Relaxed point defects in Ni2ZnGe (Fm-3m)

Each is one defect in a periodic cell, named by the atoms that it adds and removes. Nearby atoms may have rearranged, and its site needn't be the most stable one. Unless it was free, the lattice is the bulk crystal's, which may come from another functional.

One interstitial H atom (Ge8HNi16Zn8), relaxed in r2SCAN with the lattice free:
33
Lattice="-5.7782 -5.6742 0.2968 -5.6469 5.5349 0.0579 -5.5437 0.052 -5.9456" pbc="T T T"
Ge -5.747 -0.102 -5.663
Ge -14.11 2.681 -5.698
Zn -8.51 -0.025 -5.617
Zn -11.306 2.673 -5.508
Ni -6.749 1.684 -4.552
Ni -9.515 4.443 -4.556
Ni -12.592 -1.374 -4.361
Ni -9.834 -4.156 -4.237
Ni -7.264 -1.677 -4.111
Ni -9.956 -1.512 -4.129
Ni -10.144 1.098 -4.049
Ni -12.846 1.241 -3.947
Zn -8.354 2.869 -3.097
Zn -5.503 0.032 -3.045
Ge -8.265 0.108 -3
Ge -2.78 0.04 -2.872
Ge -5.69 -2.883 -2.74
Ge -11.327 -2.813 -2.61
Zn -8.62 -2.82 -2.417
Zn -11.451 -0.162 -2.421
Ni -4.154 -1.4 -1.51
Ni -6.871 -1.249 -1.494
Ni -6.93 1.449 -1.532
Ni -9.596 1.482 -1.548
H -9.947 -0.092 -1.181
Ni -4.315 1.354 -1.207
Ni -7.185 4.041 -1.127
Ni -7.376 -4.47 -0.927
Ni -10.298 -1.667 -0.815
Zn -5.627 -2.9 -0.003
Zn -8.443 -0.023 0.058
Ge -5.689 -0.085 0.155
Ge -8.557 -2.837 0.319
